Relaxed structures: Fm-3m CdF2(110) on C2/c Y2SiO5(20-1)

6 cells of CdF2(110) on 2 of Y2SiO5(20-1), with [1-1-2] along [010]; the film is strained by +1.8% and −4.1% in the plane and +1.8% along its normal. The learned potential PET-MAD placed the film on the substrate, for up to three pairs of terminations. DFT then relaxed up to 6 Å on each side of the interface, with the rest of the substrate held and the rest of the film rigid, and the same atoms of each slab alone.

The interface (60 Cd, 120 F, 120 O, 24 Si and 48 Y atoms), relaxed in r2SCAN+rVV10:
372
Lattice="6.704 0 0 0 17.875 0 0 0 53.76" pbc="T T F"
O 3.131 0.918 7.002
O 6.483 9.856 7.002
O 0.349 5.807 7.553
O 3.701 14.744 7.553
Y 4.958 5.235 7.94
Y 1.606 14.173 7.94
O 3.585 3.387 8.035
O 4.934 7.508 7.958
O 0.233 12.325 8.035
O 1.582 16.445 7.958
Y 0.362 7.988 8.13
Y 3.714 16.925 8.13
Si 2.755 1.951 8.154
Si 6.107 10.889 8.154
O 2.525 8.719 8.377
O 5.877 17.656 8.377
O 1.224 2.347 8.626
O 4.576 11.284 8.626
Si 3.66 7.705 8.95
Si 0.308 16.643 8.95
Y 5.622 1.935 9.021
O 3.182 6.132 8.972
Y 2.27 10.873 9.021
O 6.534 15.07 8.972
Y 1.448 4.76 9.108
Y 4.8 13.697 9.108
O 3.427 1.187 9.485
O 5.942 4.146 9.49
O 0.075 10.125 9.485
O 2.59 13.084 9.49
O 0.807 6.858 10.106
O 4.159 15.795 10.106
O 4.192 8.215 10.393
O 0.84 17.152 10.393
O 6.092 1.834 11.055
O 2.74 10.772 11.055
Y 1.714 1.258 11.199
Y 5.066 10.195 11.199
O 1.453 3.858 11.379
O 4.805 12.796 11.379
Y 5.89 4.036 11.725
Si 0.591 7.222 11.659
Y 2.538 12.974 11.725
Si 3.943 16.159 11.659
O 3.839 4.965 11.826
O 0.487 13.903 11.826
O 6.633 8.68 11.935
O 3.281 17.618 11.935
O 3.361 2.421 12.282
O 6.266 6.15 12.313
O 0.009 11.358 12.282
O 2.914 15.087 12.313
Si 2.741 3.924 12.416
Y 4.201 7.116 12.401
Si 6.093 12.862 12.416
Y 0.849 16.053 12.401
O 1.938 7.293 12.611
O 5.29 16.231 12.611
Y 5.062 0.92 12.803
Y 1.71 9.857 12.803
O 0.649 0.375 13.011
O 4.001 9.313 13.011
O 5.722 2.968 13.676
O 2.37 11.906 13.676
O 2.37 4.363 13.923
O 5.722 13.301 13.923
O 4.001 6.956 14.588
O 0.649 15.894 14.588
Y 1.71 6.412 14.796
Y 5.062 15.349 14.796
O 5.29 0.038 14.988
O 1.938 8.976 14.988
Y 0.849 0.216 15.198
Si 6.093 3.407 15.184
Y 4.201 9.153 15.198
Si 2.741 12.345 15.184
O 2.914 1.182 15.287
O 0.009 4.911 15.317
O 6.266 10.119 15.287
O 3.361 13.848 15.317
O 6.695 7.564 15.822
O 3.344 16.502 15.822
O 0.438 2.356 15.852
Y 2.503 3.322 15.94
O 3.79 11.293 15.852
Y 5.855 12.259 15.94
Si 3.963 0.131 15.955
Si 0.611 9.068 15.955
O 4.766 3.5 16.15
O 1.414 12.437 16.15
Y 4.994 6.064 16.342
Y 1.642 15.001 16.342
O 2.703 5.519 16.55
O 6.055 14.457 16.55
O 4.334 8.112 17.215
O 0.982 17.049 17.215
O 4.334 0.57 17.463
O 0.982 9.507 17.463
O 2.703 3.162 18.128
O 6.055 12.1 18.128
Y 4.994 2.618 18.336
Y 1.642 11.555 18.336
O 4.766 5.182 18.528
O 1.414 14.119 18.528
Y 2.503 5.36 18.738
Si 3.963 8.551 18.723
Y 5.855 14.297 18.738
Si 0.611 17.488 18.723
O 0.438 6.325 18.826
O 3.79 15.263 18.826
O 6.695 1.117 18.856
O 3.344 10.054 18.856
O 0.009 3.771 19.361
O 2.914 7.5 19.391
O 3.361 12.708 19.361
O 6.266 16.437 19.391
Si 6.093 5.274 19.494
Y 0.849 8.466 19.479
Si 2.741 14.212 19.494
Y 4.201 17.403 19.479
O 5.29 8.643 19.689
O 1.938 17.581 19.689
Y 1.71 2.27 19.881
Y 5.062 11.207 19.881
O 4.001 1.725 20.09
O 0.649 10.663 20.09
O 2.37 4.318 20.755
O 5.722 13.255 20.755
O 5.722 5.713 21.002
O 2.37 14.651 21.002
O 0.649 8.306 21.667
O 4.001 17.244 21.667
Y 5.062 7.761 21.875
Y 1.71 16.699 21.875
O 1.938 1.388 22.067
O 5.29 10.326 22.067
Si 2.773 4.777 22.246
Y 4.189 1.577 22.293
Y 0.883 10.483 22.266
Si 6.056 13.638 22.284
O 6.281 2.483 22.385
O 3.368 6.282 22.353
O 2.904 11.536 22.384
O 0.005 15.139 22.419
O 3.222 8.978 22.697
O 3.82 3.728 22.922
O 0.427 12.609 22.942
Y 5.92 4.627 23.01
Si 3.922 10.423 22.995
O 0.075 17.814 22.976
Si 0.643 1.463 23.066
Y 2.433 13.682 23.05
O 1.467 4.868 23.242
O 4.695 13.645 23.186
Y 1.672 7.419 23.425
Y 5.017 16.364 23.355
O 6.064 6.802 23.6
O 2.711 15.876 23.717
O 4.537 0.607 24.318
O 0.768 9.343 24.265
O 1.077 1.938 24.551
O 4.159 10.705 24.574
O 6.113 4.461 25.215
O 5.021 15.283 25.237
O 3.581 7.721 25.295
O 2.609 13.538 25.26
Y 1.795 4.007 25.402
Y 4.821 12.8 25.421
O 1.295 6.505 25.721
Y 5.701 6.62 25.703
Si 0.328 9.822 25.728
O 6.514 11.358 25.746
Si 4.137 1.037 25.832
O 3.543 2.56 25.959
Y 2.798 15.674 26.03
O 2.983 -0.002 26.309
O 3.539 5.347 26.36
Si 2.76 6.781 26.354
O 0.537 16.451 26.415
Y 0.972 0.885 26.521
O 5.984 8.815 26.496
Y 3.845 9.662 26.624
Si 5.969 15.439 26.58
O 1.634 9.917 26.712
O 6.46 13.894 26.745
O 5.455 1.139 26.831
Y 1.447 12.462 26.789
O 0.881 3.108 27.142
Y 5.293 3.547 27.092
O 3.679 11.804 27.077
O 4.713 15.872 27.516
F 5.831 5.645 27.783
O 2.887 7.609 27.756
F 2.422 14.215 28.032
Cd 1.033 8.915 28.611
F 1.392 0.928 28.732
F 1.05 11.484 28.837
F 3.931 4.055 28.899
F 3.454 9.799 29.049
Cd 1.689 3.424 29.131
F 6.041 2.686 29.226
Cd 4.117 6.381 29.186
Cd 3.168 12.091 29.164
Cd 6.052 0.389 29.324
F 1.859 5.67 29.346
F 6.081 7.698 29.441
F 5.036 13.149 29.408
Cd 4.4 15.334 29.485
F 6.612 16.109 29.465
F 3.983 17.678 29.452
F 1.266 8.798 30.845
F 2.937 2.677 30.972
F 5.286 5.63 31.04
Cd 0.759 6.494 31.023
Cd 5.193 3.425 31.149
F 3.266 7.186 31.14
F 3.037 15.89 31.145
F 0.741 4.117 31.152
F 5.558 10.153 31.235
F 1.095 13.183 31.172
Cd 3.008 0.441 31.264
F 5.249 1.202 31.329
Cd 3.413 9.398 31.274
F 3.359 11.667 31.279
Cd 5.703 12.37 31.319
Cd 0.864 15.409 31.303
F 0.866 17.742 31.265
F 5.411 14.668 31.418
F 1.98 5.768 33.05
F 6.507 7.168 32.974
F 6.422 2.784 33.143
Cd 1.932 3.508 33.05
F 4.158 4.161 33.058
Cd 4.235 6.411 33.085
Cd 6.584 9.403 33.088
F 2.09 10.082 33.09
Cd 2.115 12.398 33.119
F 4.172 17.585 33.119
Cd 6.466 0.523 33.165
F 2.01 1.276 33.164
F 4.351 8.661 33.19
F 6.644 11.658 33.201
F 4.333 13.073 33.166
F 2.038 14.654 33.193
Cd 4.24 15.354 33.198
F 6.494 16.157 33.197
Cd 3.146 0.486 35.058
F 5.381 1.206 35.056
F 3.147 2.748 35.056
Cd 5.381 3.465 35.058
F 0.911 4.185 35.056
F 5.381 5.728 35.056
Cd 0.911 6.444 35.058
F 3.146 7.165 35.056
F 0.912 8.707 35.056
Cd 3.146 9.424 35.058
F 5.381 10.144 35.056
F 3.147 11.686 35.056
Cd 5.381 12.403 35.058
F 0.911 13.123 35.056
F 5.381 14.665 35.056
Cd 0.911 15.382 35.058
F 3.146 16.102 35.056
F 0.912 17.644 35.056
Cd 6.498 0.486 36.993
F 2.029 1.206 36.992
F 6.498 2.748 36.991
Cd 2.029 3.465 36.993
F 4.263 4.185 36.992
F 2.029 5.728 36.991
Cd 4.263 6.444 36.993
F 6.498 7.165 36.992
F 4.264 8.707 36.991
Cd 6.498 9.424 36.993
F 2.029 10.144 36.992
F 6.498 11.686 36.991
Cd 2.029 12.403 36.993
F 4.263 13.123 36.992
F 2.029 14.665 36.991
Cd 4.263 15.382 36.993
F 6.498 16.102 36.992
F 4.264 17.644 36.991
Cd 3.146 0.486 38.928
F 5.381 1.206 38.927
F 3.147 2.748 38.926
Cd 5.381 3.465 38.928
F 0.911 4.185 38.927
F 5.381 5.728 38.926
Cd 0.911 6.444 38.928
F 3.146 7.165 38.927
F 0.912 8.707 38.926
Cd 3.146 9.424 38.928
F 5.381 10.144 38.927
F 3.147 11.686 38.926
Cd 5.381 12.403 38.928
F 0.911 13.123 38.927
F 5.381 14.665 38.926
Cd 0.911 15.382 38.928
F 3.146 16.102 38.927
F 0.912 17.644 38.926
Cd 6.498 0.486 40.863
F 2.029 1.206 40.862
F 6.498 2.748 40.862
Cd 2.029 3.465 40.863
F 4.263 4.185 40.862
F 2.029 5.728 40.862
Cd 4.263 6.444 40.863
F 6.498 7.165 40.862
F 4.264 8.707 40.862
Cd 6.498 9.424 40.863
F 2.029 10.144 40.862
F 6.498 11.686 40.862
Cd 2.029 12.403 40.863
F 4.263 13.123 40.862
F 2.029 14.665 40.862
Cd 4.263 15.382 40.863
F 6.498 16.102 40.862
F 4.264 17.644 40.862
Cd 3.148 0.487 42.761
F 5.388 1.208 42.793
F 3.144 2.747 42.793
Cd 5.383 3.466 42.761
F 0.918 4.187 42.793
F 5.379 5.726 42.793
Cd 0.913 6.445 42.761
F 3.153 7.166 42.793
F 0.91 8.706 42.793
Cd 3.148 9.425 42.761
F 5.388 10.145 42.793
F 3.144 11.685 42.793
Cd 5.383 12.404 42.761
F 0.918 13.124 42.793
F 5.379 14.664 42.793
Cd 0.913 15.383 42.761
F 3.153 16.104 42.793
F 0.91 17.643 42.793
F 2.014 1.214 44.68
F 6.523 2.739 44.677
F 4.249 4.193 44.68
F 2.054 5.718 44.677
F 6.483 7.172 44.68
F 4.288 8.697 44.677
F 2.014 10.151 44.68
F 6.523 11.677 44.677
F 4.249 13.13 44.68
F 2.054 14.656 44.677
F 6.483 16.109 44.68
F 4.288 17.635 44.677
Cd 6.504 0.486 44.812
Cd 2.034 3.466 44.812
Cd 4.269 6.445 44.812
Cd 6.504 9.424 44.812
Cd 2.034 12.403 44.812
Cd 4.269 15.382 44.812
Cd 3.155 0.487 46.499
Cd 5.389 3.467 46.499
Cd 0.92 6.446 46.499
Cd 3.155 9.425 46.499
Cd 5.389 12.404 46.499
Cd 0.92 15.383 46.499
F 5.333 1.243 46.691
F 3.212 2.709 46.693
F 0.864 4.222 46.691
F 5.446 5.689 46.693
F 3.099 7.201 46.691
F 0.977 8.668 46.693
F 5.333 10.18 46.691
F 3.212 11.647 46.693
F 0.864 13.159 46.691
F 5.446 14.626 46.693
F 3.099 16.138 46.691
F 0.977 17.605 46.693

The strained slab of Fm-3m CdF2(110) alone (60 Cd and 120 F atoms), relaxed in r2SCAN+rVV10:
180
Lattice="6.704 0 0 0 17.875 0 0 0 30.72" pbc="T T F"
F 1.98 1.225 6.642
F 6.559 2.683 6.642
F 4.215 4.204 6.641
F 2.092 5.662 6.643
F 6.448 7.184 6.643
F 4.325 8.642 6.642
F 1.978 10.163 6.643
F 6.559 11.621 6.641
F 4.214 13.142 6.643
F 2.091 14.601 6.641
F 6.45 16.12 6.641
F 4.325 17.58 6.641
Cd 6.504 0.464 6.828
Cd 2.035 3.444 6.829
Cd 4.269 6.424 6.829
Cd 6.503 9.402 6.829
Cd 2.034 12.382 6.83
Cd 4.27 15.361 6.828
Cd 3.152 0.465 8.526
Cd 5.385 3.445 8.526
Cd 0.917 6.423 8.526
Cd 3.151 9.402 8.526
Cd 5.386 12.381 8.526
Cd 0.916 15.361 8.526
F 5.369 1.192 8.639
F 3.17 2.717 8.639
F 0.897 4.17 8.639
F 5.405 5.698 8.639
F 3.132 7.149 8.638
F 0.935 8.677 8.639
F 5.366 10.128 8.639
F 3.171 11.656 8.639
F 0.896 13.108 8.64
F 5.404 14.634 8.639
F 3.132 16.087 8.639
F 0.936 17.615 8.639
F 2.038 1.183 10.522
F 6.497 2.725 10.522
F 4.272 4.163 10.524
F 2.029 5.705 10.523
F 6.507 7.142 10.523
F 4.262 8.685 10.522
F 2.038 10.12 10.524
F 6.497 11.664 10.523
F 4.271 13.099 10.523
F 2.028 14.643 10.522
F 6.506 16.078 10.523
F 4.263 17.622 10.523
Cd 6.502 0.465 10.56
Cd 2.033 3.444 10.56
Cd 4.267 6.424 10.56
Cd 6.502 9.403 10.56
Cd 2.032 12.381 10.56
Cd 4.267 15.361 10.56
Cd 3.148 0.464 12.459
F 5.383 1.184 12.457
F 3.149 2.727 12.457
Cd 5.383 3.443 12.459
F 0.914 4.163 12.457
F 5.384 5.706 12.457
Cd 0.914 6.423 12.459
F 3.148 7.143 12.457
F 0.914 8.685 12.457
Cd 3.148 9.402 12.459
F 5.383 10.122 12.457
F 3.149 11.664 12.457
Cd 5.383 12.381 12.459
F 0.914 13.101 12.457
F 5.384 14.643 12.457
Cd 0.914 15.36 12.459
F 3.148 16.08 12.457
F 0.914 17.622 12.457
Cd 6.5 0.464 14.394
F 2.031 1.184 14.392
F 6.501 2.727 14.392
Cd 2.031 3.443 14.394
F 4.266 4.163 14.392
F 2.032 5.706 14.392
Cd 4.266 6.423 14.394
F 6.5 7.143 14.392
F 4.266 8.685 14.392
Cd 6.5 9.402 14.394
F 2.031 10.122 14.392
F 6.501 11.664 14.392
Cd 2.031 12.381 14.394
F 4.266 13.101 14.392
F 2.032 14.643 14.392
Cd 4.266 15.36 14.394
F 6.5 16.08 14.392
F 4.266 17.622 14.392
Cd 3.148 0.464 16.329
F 5.383 1.184 16.327
F 3.149 2.727 16.327
Cd 5.383 3.443 16.329
F 0.914 4.163 16.327
F 5.384 5.706 16.327
Cd 0.914 6.423 16.329
F 3.148 7.143 16.327
F 0.914 8.685 16.327
Cd 3.148 9.402 16.329
F 5.383 10.122 16.327
F 3.149 11.664 16.327
Cd 5.383 12.381 16.329
F 0.914 13.101 16.327
F 5.384 14.643 16.327
Cd 0.914 15.36 16.329
F 3.148 16.08 16.327
F 0.914 17.622 16.327
Cd 6.5 0.464 18.264
F 2.031 1.184 18.262
F 6.501 2.727 18.262
Cd 2.031 3.443 18.264
F 4.266 4.163 18.262
F 2.032 5.706 18.262
Cd 4.266 6.423 18.264
F 6.5 7.143 18.262
F 4.266 8.685 18.262
Cd 6.5 9.402 18.264
F 2.031 10.122 18.262
F 6.501 11.664 18.262
Cd 2.031 12.381 18.264
F 4.266 13.101 18.262
F 2.032 14.643 18.262
Cd 4.266 15.36 18.264
F 6.5 16.08 18.262
F 4.266 17.622 18.262
Cd 3.15 0.465 20.162
F 5.39 1.186 20.193
F 3.147 2.725 20.194
Cd 5.385 3.444 20.162
F 0.921 4.165 20.193
F 5.381 5.705 20.194
Cd 0.916 6.424 20.162
F 3.156 7.144 20.193
F 0.912 8.684 20.194
Cd 3.15 9.403 20.162
F 5.39 10.123 20.193
F 3.147 11.663 20.194
Cd 5.385 12.382 20.162
F 0.921 13.103 20.193
F 5.381 14.642 20.194
Cd 0.916 15.361 20.162
F 3.156 16.082 20.193
F 0.912 17.621 20.194
F 2.016 1.192 22.081
F 6.525 2.717 22.078
F 4.251 4.171 22.081
F 2.056 5.697 22.078
F 6.486 7.15 22.081
F 4.291 8.676 22.078
F 2.016 10.129 22.081
F 6.525 11.655 22.078
F 4.251 13.108 22.081
F 2.056 14.634 22.078
F 6.486 16.088 22.081
F 4.291 17.613 22.078
Cd 6.506 0.465 22.212
Cd 2.037 3.444 22.212
Cd 4.272 6.423 22.212
Cd 6.506 9.402 22.212
Cd 2.037 12.381 22.212
Cd 4.272 15.361 22.212
Cd 3.157 0.466 23.899
Cd 5.392 3.445 23.899
Cd 0.922 6.424 23.899
Cd 3.157 9.403 23.899
Cd 5.392 12.382 23.899
Cd 0.922 15.361 23.899
F 5.336 1.221 24.091
F 3.214 2.688 24.094
F 0.866 4.2 24.091
F 5.449 5.667 24.094
F 3.101 7.179 24.091
F 0.979 8.646 24.094
F 5.336 10.158 24.091
F 3.214 11.625 24.094
F 0.866 13.137 24.091
F 5.449 14.604 24.094
F 3.101 16.117 24.091
F 0.979 17.584 24.094
